Relaxed structures from a DFT study of one Co atom on free-standing graphene with a four-atom hole (one C and its three neighbours)

They can include metastable forms and reference structures, such as a clean host or a free molecule. Learned potentials proposed many of the starting structures, and made any amorphous part.

A slab (C68Co, net moment 2 μB), relaxed in r2SCAN+rVV10:
69
Lattice="14.7285 0 0 -7.3642 12.7552 0 0 0 14" pbc="T T F"
C 13.79 0.718 6.573
C -0.455 2.017 6.615
C -1.122 3.416 6.621
C -0.004 4.284 6.642
C -2.455 5.574 6.633
C 7.317 5.719 6.646
C 9.782 5.658 6.641
C -1.256 6.35 6.634
C 11.035 6.327 6.629
C 8.557 6.409 6.632
C 6.106 6.462 6.645
C -3.7 7.765 6.619
C -1.257 7.773 6.643
C 6.137 7.918 6.646
C 8.567 7.852 6.617
C -2.478 8.474 6.632
C 9.804 8.518 6.611
C 7.382 8.652 6.626
C -2.477 9.897 6.648
C -4.911 9.95 6.611
C 7.434 10.155 6.621
C -3.674 10.597 6.634
C -6.007 10.843 6.616
C -5.12 12.508 6.646
C 2.158 1.266 6.658
C 4.745 1.407 6.684
C 3.479 2.055 6.666
C 5.992 2.141 6.705
C 1.015 2.182 6.666
C 3.593 3.517 6.662
C 1.218 3.586 6.658
C 6.05 3.567 6.681
C 8.509 3.568 6.729
C 12.305 4.106 6.667
C 9.776 4.232 6.7
C 2.425 4.287 6.658
C 4.832 4.269 6.662
C 7.29 4.29 6.68
C -0.016 5.687 6.65
C 2.439 5.72 6.663
C 4.872 5.721 6.656
C 1.212 6.415 6.665
C 3.661 6.449 6.667
C 1.209 7.836 6.683
C 3.676 7.885 6.691
C -0.035 8.508 6.677
C 2.436 8.573 6.71
C 4.906 8.63 6.69
C -0.048 9.928 6.715
C 4.917 10.065 6.745
C -1.274 10.63 6.693
C 6.147 10.818 6.673
C -3.796 12.01 6.653
C -1.34 12.051 6.714
C -2.584 12.75 6.683
C 7.233 0.017 6.776
C 7.216 1.439 6.764
C 8.445 2.156 6.803
C 11.008 3.461 6.77
C 2.425 9.997 6.772
C 1.166 10.655 6.782
C 3.652 10.753 6.844
C 1.098 12.065 6.839
C 6.118 12.227 6.752
C 9.648 1.453 6.937
C 9.659 0.028 6.963
C 10.907 2.072 6.999
C 3.547 12.147 7.036
Co 12.153 0.705 7.427

A slab (C68Co, net moment 3 μB), relaxed in r2SCAN+rVV10:
69
Lattice="14.7285 0 0 -7.3642 12.7552 0 0 0 14" pbc="T T F"
Co -0.022 0.757 0.018
C 2.411 1.261 0.018
C 12.293 1.29 0.02
C 4.908 1.379 0.019
C 7.359 1.401 0.019
C 9.807 1.387 0.019
C 1.247 2.035 0.016
C 3.662 2.035 0.019
C 6.133 2.111 0.019
C 8.582 2.115 0.019
C 11.046 2.053 0.02
C 13.463 2.053 0.022
C -1.24 3.463 0.02
C 1.232 3.453 0.017
C 3.674 3.481 0.018
C 6.137 3.539 0.019
C 8.582 3.542 0.019
C 11.043 3.494 0.02
C -0.001 4.177 0.018
C 2.456 4.196 0.018
C 4.905 4.237 0.018
C 9.812 4.245 0.019
C 12.263 4.205 0.02
C 7.359 4.269 0.019
C -2.469 5.633 0.02
C 0.001 5.596 0.019
C 2.466 5.629 0.018
C 4.923 5.681 0.019
C 7.362 5.71 0.019
C 9.801 5.686 0.019
C -1.229 6.322 0.019
C 1.232 6.322 0.019
C 3.692 6.373 0.018
C 6.15 6.439 0.019
C 8.575 6.441 0.019
C 11.035 6.376 0.019
C -1.223 7.742 0.019
C 1.23 7.743 0.019
C -3.693 7.805 0.019
C 3.697 7.804 0.018
C 6.166 7.906 0.019
C 8.566 7.904 0.019
C -2.444 8.464 0.019
C 0.004 8.454 0.019
C 2.451 8.467 0.018
C -4.917 8.568 0.019
C 4.922 8.566 0.019
C 7.369 8.708 0.019
C -2.427 9.878 0.019
C 0.005 9.88 0.019
C 2.439 9.884 0.018
C -4.896 9.996 0.019
C 4.909 9.999 0.019
C 7.378 10.313 0.019
C -3.624 10.585 0.019
C -1.211 10.595 0.019
C 1.218 10.598 0.019
C 3.637 10.594 0.018
C -5.99 10.925 0.019
C 6.024 10.894 0.019
C -3.685 11.985 0.019
C -1.227 12.015 0.019
C 1.224 12.019 0.019
C 3.684 11.999 0.019
C -4.985 12.515 0.019
C 4.96 12.565 0.02
C -2.46 12.721 0.019
C -0.002 12.734 0.019
C 2.452 12.73 0.019

A slab (C68Co, net moment 3 μB), relaxed in r2SCAN+rVV10:
69
Lattice="14.7285 0 0 -7.3642 12.7552 0 0 0 14" pbc="T T F"
C 7.348 0.003 7.002
C 9.842 0.025 7
C 12.306 0.062 6.996
C 2.11 1.2 7.002
C 4.79 1.376 7.002
C 7.329 1.417 7.002
C 9.847 1.437 7.001
C 12.38 1.457 7
C 3.496 2.011 7.002
C 0.931 2.082 7.002
C 6.062 2.1 7.002
C 8.582 2.127 7.002
C -1.051 2.17 7.002
C 11.096 2.154 7.002
C 1.148 3.496 7.003
C 3.589 3.454 7.002
C 6.089 3.517 7.002
C 8.575 3.545 7.003
C -1.197 3.557 7.004
C 11.055 3.561 7.003
C 2.395 4.201 7.003
C 4.851 4.202 7.002
C 7.335 4.24 7.003
C -2.446 4.259 7.004
C -0.004 4.3 7.004
C 9.811 4.258 7.003
C 2.443 5.643 7.003
C 4.895 5.644 7.002
C -2.444 5.678 7.004
C 0.013 5.693 7.004
C 7.356 5.664 7.003
C 9.819 5.674 7.003
C -3.676 6.383 7.004
C -1.216 6.393 7.004
C 1.245 6.391 7.004
C 3.68 6.364 7.002
C 6.137 6.382 7.002
C 8.591 6.382 7.003
C -3.666 7.802 7.003
C -1.201 7.803 7.003
C 1.262 7.811 7.003
C 3.711 7.797 7.002
C 6.176 7.826 7.002
C 8.613 7.808 7.002
C -4.894 8.517 7.002
C -2.428 8.498 7.002
C 0.033 8.517 7.003
C 2.494 8.52 7.002
C 4.947 8.523 7.001
C 7.422 8.56 7.002
C -4.868 9.946 7.001
C -2.415 9.91 7.001
C 0.037 9.935 7.002
C 2.507 9.948 7.001
C 4.978 9.955 7
C 7.467 10.032 7.001
C -3.626 10.593 7.001
C -1.199 10.631 7.001
C 1.263 10.651 7.001
C 3.735 10.66 7
C 6.215 10.652 6.999
C -5.976 10.811 7.002
C -3.752 11.988 7.001
C -1.253 12.043 7.001
C 1.239 12.069 7.001
C 3.733 12.091 6.998
Co 6.686 12.39 6.997
C -5.105 12.469 7.002
C -2.526 12.722 7.002
